Relaxed structures from a DFT study of B on Si's site at the 90° Shockley partial in Si (Fd-3m)

They can include metastable forms and reference structures, such as a clean host or a free molecule. Learned potentials proposed many of the starting structures, and made any amorphous part.

The defect in the dipole's cell (BSi575, charge -1), relaxed in r2SCAN:
576
Lattice="18.8602 -18.9094 0.0129 21.0645 18.9094 -0.0214 0 0 15.3992" pbc="T T T"
Si 19.632 -16.15 0.018
Si 21.822 -15.35 0.02
Si 15.061 -13.004 0.012
Si 21.735 -12.992 0.014
Si 17.282 -12.208 0.016
Si 23.921 -12.161 0.012
Si 10.549 -9.874 0.017
Si 17.257 -9.842 0.013
Si 23.899 -9.819 0.008
Si 19.483 -9.055 0.011
Si 19.519 -6.693 0.011
Si 26.13 -6.694 0
Si 8.259 -5.887 0.011
Si 15.069 -5.898 0.006
Si 21.747 -5.901 0.008
Si 28.342 -5.922 0.021
Si 28.391 -3.575 0.027
Si 15.169 -3.531 0.004
Si 21.857 -3.542 0.008
Si 3.676 -2.76 0.02
Si 17.444 -2.756 0.005
Si 24.092 -2.75 -0.001
Si 17.743 -0.405 0.013
Si 1.075 0.396 0.029
Si 19.983 0.399 -0.005
Si 20.272 2.749 0.006
Si 7.339 2.791 0.002
Si 13.748 2.896 0.017
Si 22.526 3.54 0.004
Si 36.181 3.541 -0.008
Si 15.958 3.608 0.007
Si 29.385 5.761 -0.002
Si 16.018 5.944 0.009
Si 22.628 5.899 0.004
Si 31.605 6.635 -0.008
Si 18.229 6.713 0.003
Si 24.875 6.668 0.004
Si 24.898 9.036 0.003
Si 11.643 9.066 -0.01
Si 18.248 9.061 0.004
Si 13.848 9.834 0.025
Si 20.457 9.849 -0.002
Si 27.134 9.818 0.014
Si 20.419 12.206 -0.005
Si 27.104 12.195 0.002
Si 16.012 12.961 -0.015
Si 22.629 12.993 -0.005
Si 22.532 15.352 -0.008
Si 18.092 16.142 -0.014
Si 30.595 -2.801 0.138
Si 3.343 -0.4 0.081
Si 7.628 0.427 0.072
Si 13.822 12.168 0.056
Si 13.351 0.614 0.263
Si 31.124 -0.533 0.594
Si 11.136 0.617 1.254
Si 33.317 -0.579 1.644
Si 11.719 -3.427 1.806
Si 10.58 2.869 1.76
Si 16.298 -16.146 1.931
Si 18.506 -15.349 1.94
Si 18.416 -12.991 1.938
Si 25.023 -12.959 1.923
Si 13.89 -12.26 1.938
Si 20.624 -12.2 1.937
Si 13.891 -9.867 1.93
Si 20.595 -9.844 1.933
Si 27.187 -9.817 1.906
Si 16.13 -9.065 1.94
Si 29.405 -9.09 1.925
Si 9.432 -9.049 1.942
Si 22.804 -9.042 1.934
Si 29.4 -6.77 1.931
Si 16.166 -6.688 1.941
Si 22.835 -6.692 1.932
Si 9.434 -6.643 1.931
Si 18.414 -5.907 1.938
Si 25.05 -5.907 1.925
Si 11.686 -5.828 1.869
Si 25.144 -3.555 1.926
Si 4.831 -3.539 1.949
Si 18.521 -3.543 1.94
Si 33.736 -2.869 1.922
Si 14.058 -2.701 1.908
Si 20.773 -2.75 1.93
Si 21.055 -0.398 1.912
Si 27.622 -0.423 1.88
Si 23.329 0.39 1.86
Si 37.695 0.404 1.909
Si 23.656 2.738 1.907
Si 4.071 2.759 1.934
Si 16.974 2.758 1.937
Si 32.729 3.377 1.931
Si 19.203 3.547 1.933
Si 25.966 3.476 1.886
Si 6.224 3.607 1.905
Si 12.715 3.732 1.922
Si 32.715 5.794 1.917
Si 19.303 5.903 1.928
Si 26.004 5.853 1.916
Si 12.737 6.04 1.93
Si 28.272 6.591 1.936
Si 14.952 6.744 1.935
Si 21.529 6.695 1.927
Si 8.341 6.769 1.862
Si 28.275 9.001 1.929
Si 14.953 9.072 1.944
Si 21.558 9.055 1.926
Si 23.785 9.84 1.925
Si 17.152 9.856 1.927
Si 17.111 12.201 1.922
Si 23.755 12.206 1.923
Si 19.306 12.992 1.921
Si 25.98 13.002 1.927
Si 19.202 15.343 1.911
Si 21.39 16.143 1.914
Si 21.07 18.503 1.924
Si 31.586 -5.985 2.012
Si 27.359 -2.779 1.954
Si 7.055 -2.708 1.957
Si 14.532 -0.372 2.009
Si 4.475 0.412 2.001
Si 16.751 0.403 1.961
Si 30.382 2.652 1.975
Si 31.561 -3.654 2.073
Si 6.789 -0.341 2.107
Si 29.82 0.347 2.314
Si 11.235 -0.342 3.463
Si 34.24 0.342 3.669
Si 9.467 3.684 3.695
Si 26.088 -9.068 3.839
Si 12.775 -9.035 3.848
Si 26.093 -6.74 3.849
Si 12.792 -6.634 3.826
Si 24.079 -2.757 3.847
Si 10.658 -2.65 3.754
Si 24.302 -0.402 3.823
Si 36.554 -0.413 3.781
Si 1.095 0.403 3.844
Si 26.521 0.371 3.772
Si 33.981 2.707 3.831
Si 13.69 2.785 3.828
Si 22.548 3.536 3.836
Si 36.204 3.53 3.838
Si 22.639 5.9 3.845
Si 9.45 6.009 3.764
Si 24.889 6.672 3.839
Si 18.237 9.043 3.848
Si 24.916 9.05 3.844
Si 27.158 9.841 3.849
Si 20.411 12.194 3.847
Si 27.148 12.238 3.844
Si 22.62 12.982 3.846
Si 22.514 15.339 3.839
Si 18.101 16.15 3.836
Si 19.636 -16.148 3.866
Si 21.824 -15.345 3.869
Si 15.06 -13.012 3.859
Si 21.73 -12.993 3.862
Si 17.284 -12.216 3.862
Si 23.923 -12.195 3.857
Si 10.547 -9.877 3.864
Si 17.261 -9.851 3.859
Si 23.889 -9.851 3.855
Si 19.486 -9.061 3.858
Si 19.522 -6.701 3.857
Si 28.307 -6.036 3.853
Si 15.054 -5.871 3.864
Si 21.746 -5.904 3.855
Si 8.322 -5.809 3.864
Si 28.33 -3.728 3.861
Si 34.806 -3.598 3.871
Si 15.13 -3.493 3.87
Si 21.852 -3.548 3.851
Si 8.308 -3.392 3.855
Si 3.652 -2.771 3.865
Si 17.424 -2.741 3.866
Si 3.329 -0.409 3.87
Si 17.729 -0.391 3.921
Si 13.433 0.426 3.901
Si 20.003 0.398 3.871
Si 20.29 2.75 3.851
Si 27 2.699 3.872
Si 7.293 2.892 3.857
Si 15.908 3.557 3.858
Si 29.359 5.812 3.913
Si 15.996 5.91 3.859
Si 31.609 6.628 3.853
Si 18.213 6.691 3.852
Si 11.643 6.776 3.851
Si 11.638 9.097 3.857
Si 13.854 9.829 3.874
Si 20.448 9.838 3.851
Si 13.834 12.154 3.901
Si 16.014 12.967 3.857
Si 30.462 -2.86 4.022
Si 29.337 3.415 3.953
Si 7.701 0.601 4.124
Si 29.908 -0.61 4.525
Si 9.906 0.607 5.124
Si 27.697 -0.612 5.522
Si 10.446 2.852 5.628
Si 11.71 -3.436 5.74
Si 33.41 -0.425 5.709
Si 37.688 0.395 5.703
Si 8.355 6.749 5.714
Si 21.095 18.509 5.742
Si 16.295 -16.155 5.788
Si 18.502 -15.359 5.793
Si 18.409 -12.999 5.791
Si 25.02 -12.945 5.796
Si 13.937 -12.21 5.786
Si 20.618 -12.21 5.789
Si 20.586 -9.853 5.787
Si 13.913 -9.833 5.772
Si 27.193 -9.827 5.759
Si 9.431 -9.053 5.792
Si 22.794 -9.06 5.78
Si 29.399 -9.062 5.793
Si 16.149 -9.05 5.783
Si 9.433 -6.651 5.787
Si 16.181 -6.682 5.779
Si 22.817 -6.713 5.782
Si 29.396 -6.739 5.801
Si 31.599 -5.994 5.841
Si 18.426 -5.905 5.781
Si 25.028 -5.942 5.775
Si 11.68 -5.834 5.764
Si 4.816 -3.561 5.781
Si 25.091 -3.606 5.778
Si 18.535 -3.546 5.779
Si 27.3 -2.894 5.768
Si 33.7 -2.787 5.782
Si 7.024 -2.712 5.771
Si 14.019 -2.695 5.819
Si 20.786 -2.75 5.779
Si 21.071 -0.399 5.79
Si 4.313 0.405 5.822
Si 16.595 0.41 5.845
Si 23.311 0.404 5.772
Si 4.07 2.771 5.784
Si 16.966 2.752 5.784
Si 23.615 2.753 5.781
Si 19.206 3.54 5.776
Si 25.891 3.522 5.782
Si 32.857 3.505 5.791
Si 6.229 3.628 5.801
Si 12.66 3.586 5.754
Si 12.705 5.932 5.761
Si 19.303 5.9 5.776
Si 25.98 5.888 5.781
Si 32.781 5.878 5.778
Si 14.917 6.702 5.783
Si 21.533 6.684 5.774
Si 28.236 6.654 5.812
Si 14.935 9.044 5.796
Si 21.559 9.045 5.773
Si 28.261 9.039 5.789
Si 17.144 9.822 5.774
Si 23.787 9.825 5.773
Si 17.115 12.165 5.769
Si 23.751 12.192 5.769
Si 19.303 12.989 5.77
Si 25.974 12.981 5.771
Si 19.209 15.347 5.763
Si 21.398 16.145 5.766
Si 31.574 -3.671 5.895
Si 6.523 -0.376 5.883
Si 14.27 -0.333 5.946
Si 30.634 2.68 5.893
Si 31.227 0.373 6.177
Si 9.813 -0.374 7.31
Si 26.783 0.333 7.541
Si 10.407 -2.683 7.597
Si 24.459 -0.408 7.64
Si 34.51 0.374 7.601
Si 9.463 3.676 7.587
Si 9.442 5.999 7.641
Si 19.628 -16.151 7.724
Si 21.819 -15.351 7.722
Si 15.067 -12.998 7.718
Si 21.734 -12.993 7.715
Si 17.288 -12.204 7.718
Si 23.919 -12.163 7.713
Si 10.549 -9.871 7.72
Si 17.26 -9.839 7.714
Si 23.897 -9.82 7.709
Si 12.784 -9.056 7.7
Si 19.486 -9.053 7.712
Si 26.105 -9.037 7.685
Si 12.814 -6.67 7.676
Si 19.52 -6.692 7.712
Si 26.127 -6.697 7.7
Si 8.259 -5.888 7.712
Si 15.07 -5.897 7.706
Si 21.748 -5.901 7.708
Si 28.339 -5.928 7.722
Si 28.385 -3.583 7.731
Si 34.802 -3.627 7.683
Si 8.183 -3.514 7.699
Si 15.17 -3.53 7.705
Si 21.856 -3.541 7.709
Si 3.676 -2.762 7.72
Si 17.445 -2.755 7.705
Si 24.091 -2.751 7.701
Si 17.745 -0.404 7.713
Si 36.718 -0.408 7.663
Si 1.074 0.395 7.73
Si 19.985 0.4 7.696
Si 20.277 2.749 7.709
Si 27.039 2.693 7.676
Si 34.011 2.708 7.721
Si 7.337 2.79 7.701
Si 13.749 2.896 7.715
Si 22.534 3.539 7.714
Si 36.219 3.547 7.707
Si 15.96 3.608 7.705
Si 29.365 5.821 7.729
Si 16.018 5.945 7.707
Si 22.628 5.899 7.707
Si 31.611 6.637 7.706
Si 11.646 6.743 7.682
Si 18.23 6.714 7.702
Si 24.875 6.666 7.714
Si 24.898 9.035 7.707
Si 11.643 9.065 7.69
Si 18.247 9.062 7.704
Si 13.848 9.833 7.724
Si 20.458 9.848 7.698
Si 27.136 9.81 7.723
Si 20.419 12.205 7.696
Si 27.105 12.19 7.705
Si 16.018 12.947 7.687
Si 22.63 12.991 7.695
Si 22.531 15.351 7.693
Si 18.1 16.137 7.688
Si 3.342 -0.401 7.781
Si 7.627 0.427 7.771
Si 29.346 3.426 7.779
Si 13.823 12.167 7.757
Si 30.597 -2.847 7.857
Si 13.352 0.614 7.962
Si 31.129 -0.602 8.364
Si 11.137 0.617 8.954
Si 33.333 -0.596 9.364
Si 11.719 -3.427 9.506
Si 10.58 2.869 9.459
Si 18.416 -12.992 9.642
Si 25.023 -12.96 9.623
Si 13.889 -12.262 9.642
Si 20.624 -12.201 9.638
Si 13.89 -9.868 9.633
Si 20.595 -9.844 9.634
Si 27.187 -9.818 9.606
Si 9.431 -9.05 9.648
Si 16.129 -9.065 9.641
Si 29.405 -9.091 9.625
Si 22.804 -9.043 9.635
Si 29.401 -6.771 9.632
Si 16.166 -6.688 9.642
Si 22.835 -6.692 9.633
Si 9.434 -6.644 9.632
Si 18.413 -5.908 9.638
Si 25.05 -5.907 9.626
Si 11.686 -5.828 9.571
Si 25.144 -3.555 9.628
Si 4.831 -3.539 9.649
Si 18.521 -3.543 9.64
Si 33.744 -2.886 9.626
Si 14.058 -2.701 9.608
Si 20.773 -2.75 9.631
Si 21.055 -0.398 9.614
Si 27.613 -0.423 9.589
Si 23.328 0.391 9.567
Si 37.696 0.404 9.618
Si 23.654 2.738 9.63
Si 4.071 2.759 9.635
Si 16.974 2.759 9.636
Si 32.729 3.374 9.641
Si 19.202 3.547 9.634
Si 6.223 3.607 9.605
Si 12.715 3.732 9.62
Si 32.715 5.792 9.631
Si 19.302 5.904 9.629
Si 26.005 5.851 9.629
Si 12.737 6.04 9.63
Si 14.952 6.743 9.633
Si 21.529 6.695 9.63
Si 8.341 6.769 9.562
Si 28.275 9 9.65
Si 14.953 9.071 9.644
Si 21.558 9.055 9.627
Si 23.785 9.84 9.628
Si 17.152 9.855 9.63
Si 17.111 12.2 9.63
Si 23.755 12.206 9.624
Si 19.306 12.991 9.622
Si 25.979 13.002 9.627
Si 19.203 15.342 9.616
Si 21.39 16.143 9.616
Si 21.071 18.502 9.627
Si 16.296 -16.147 9.658
Si 18.504 -15.349 9.651
Si 31.591 -5.998 9.721
Si 27.359 -2.779 9.657
Si 7.055 -2.708 9.657
Si 14.532 -0.372 9.709
Si 4.475 0.412 9.7
Si 16.751 0.403 9.661
Si 25.964 3.473 9.65
Si 28.272 6.59 9.69
Si 31.57 -3.671 9.796
Si 6.789 -0.341 9.806
Si 30.384 2.656 9.797
Si 29.806 0.346 10.03
Si 11.235 -0.342 11.162
Si 34.23 0.349 11.387
Si 9.468 3.684 11.394
Si 26.091 -9.065 11.538
Si 12.772 -9.039 11.55
Si 26.098 -6.736 11.549
Si 12.792 -6.638 11.526
Si 24.079 -2.756 11.548
Si 10.658 -2.649 11.454
Si 24.308 -0.401 11.527
Si 36.545 -0.411 11.487
Si 1.097 0.403 11.546
Si 26.524 0.382 11.484
Si 13.689 2.785 11.527
Si 22.539 3.536 11.548
Si 22.639 5.901 11.549
Si 9.451 6.009 11.464
Si 24.889 6.673 11.549
Si 24.915 9.05 11.547
Si 20.41 12.195 11.548
Si 27.147 12.244 11.547
Si 22.619 12.983 11.546
Si 22.514 15.34 11.541
Si 18.097 16.153 11.539
Si 19.639 -16.147 11.571
Si 21.826 -15.344 11.571
Si 15.052 -13.022 11.565
Si 21.732 -12.992 11.563
Si 17.276 -12.221 11.564
Si 23.925 -12.194 11.557
Si 10.547 -9.883 11.566
Si 17.257 -9.855 11.561
Si 23.891 -9.849 11.555
Si 19.483 -9.064 11.559
Si 19.52 -6.703 11.557
Si 28.313 -6.027 11.552
Si 15.053 -5.873 11.565
Si 21.745 -5.905 11.556
Si 8.322 -5.808 11.565
Si 28.342 -3.717 11.562
Si 34.8 -3.589 11.589
Si 15.129 -3.494 11.57
Si 21.852 -3.549 11.552
Si 8.309 -3.391 11.554
Si 3.651 -2.77 11.564
Si 17.423 -2.742 11.567
Si 3.33 -0.408 11.57
Si 17.728 -0.392 11.621
Si 13.433 0.427 11.601
Si 20.001 0.397 11.572
Si 20.284 2.749 11.555
Si 27.085 2.694 11.611
Si 33.917 2.709 11.582
Si 7.294 2.892 11.556
Si 36.16 3.521 11.555
Si 15.906 3.557 11.557
Si 29.38 5.747 11.647
Si 15.995 5.91 11.558
Si 31.604 6.622 11.569
Si 18.211 6.691 11.552
Si 11.643 6.776 11.551
Si 18.237 9.043 11.55
Si 11.638 9.096 11.558
Si 13.856 9.823 11.577
Si 20.447 9.838 11.552
Si 27.156 9.849 11.557
Si 13.838 12.146 11.609
Si 16.012 12.974 11.565
Si 30.47 -2.832 11.734
Si 7.702 0.602 11.823
Si 29.491 3.332 11.894
Si 29.924 -0.571 12.253
Si 9.907 0.607 12.824
Si 27.701 -0.619 13.222
Si 10.446 2.852 13.327
Si 11.71 -3.436 13.439
Si 33.331 -0.37 13.415
Si 37.687 0.398 13.402
Si 8.356 6.749 13.414
Si 21.093 18.51 13.442
Si 16.283 -16.153 13.488
Si 18.494 -15.359 13.493
Si 18.407 -13 13.491
Si 25.022 -12.944 13.496
Si 13.906 -12.243 13.486
Si 20.617 -12.21 13.489
Si 13.9 -9.858 13.472
Si 20.585 -9.854 13.486
Si 27.194 -9.827 13.459
Si 9.43 -9.053 13.491
Si 16.137 -9.062 13.482
Si 22.793 -9.061 13.48
Si 29.399 -9.06 13.493
Si 9.433 -6.651 13.486
Si 16.175 -6.691 13.478
Si 22.817 -6.714 13.481
Si 29.396 -6.738 13.501
Si 31.598 -5.992 13.541
Si 18.421 -5.91 13.481
Si 25.027 -5.943 13.474
Si 11.68 -5.834 13.464
Si 4.816 -3.556 13.48
Si 25.091 -3.608 13.476
Si 18.533 -3.55 13.479
Si 27.299 -2.896 13.467
Si 20.784 -2.752 13.479
Si 7.025 -2.711 13.471
Si 14.018 -2.695 13.518
Si 33.675 -2.744 13.482
Si 21.07 -0.401 13.49
Si 4.315 0.406 13.522
Si 16.593 0.409 13.545
Si 23.31 0.403 13.473
Si 4.075 2.771 13.483
Si 16.961 2.752 13.484
Si 23.624 2.752 13.48
Si 32.606 3.415 13.504
Si 19.198 3.54 13.476
Si 25.907 3.509 13.482
Si 6.233 3.629 13.5
Si 12.66 3.586 13.454
Si 32.751 5.812 13.479
Si 12.704 5.932 13.461
Si 19.3 5.9 13.476
Si 25.991 5.878 13.481
Si 28.25 6.648 13.511
Si 14.917 6.7 13.484
Si 21.53 6.686 13.473
Si 14.936 9.041 13.498
Si 21.557 9.047 13.473
Si 28.263 9.035 13.488
Si 17.143 9.824 13.476
Si 23.785 9.828 13.472
Si 17.114 12.167 13.472
Si 23.75 12.194 13.468
Si 19.301 12.991 13.47
Si 25.972 12.987 13.471
Si 19.207 15.349 13.465
Si 21.397 16.147 13.466
Si 31.571 -3.67 13.597
Si 6.524 -0.376 13.583
Si 14.269 -0.333 13.646
B 30.649 2.68 13.604
Si 31.163 0.622 13.846
Si 9.813 -0.373 15.01
Si 26.79 0.338 15.231
Si 29.496 3.344 15.244
Si 10.407 -2.683 15.296
Si 24.467 -0.408 15.337
Si 34.498 0.389 15.285
Si 27.121 2.692 15.337
Si 9.464 3.676 15.287
Si 9.442 6 15.341
Si 12.782 -9.059 15.397
Si 26.107 -9.035 15.384
Si 12.814 -6.672 15.375
Si 34.789 -3.609 15.374
Si 8.183 -3.513 15.398
Si 36.706 -0.404 15.356
Si 33.955 2.716 15.377
Si 11.647 6.743 15.382
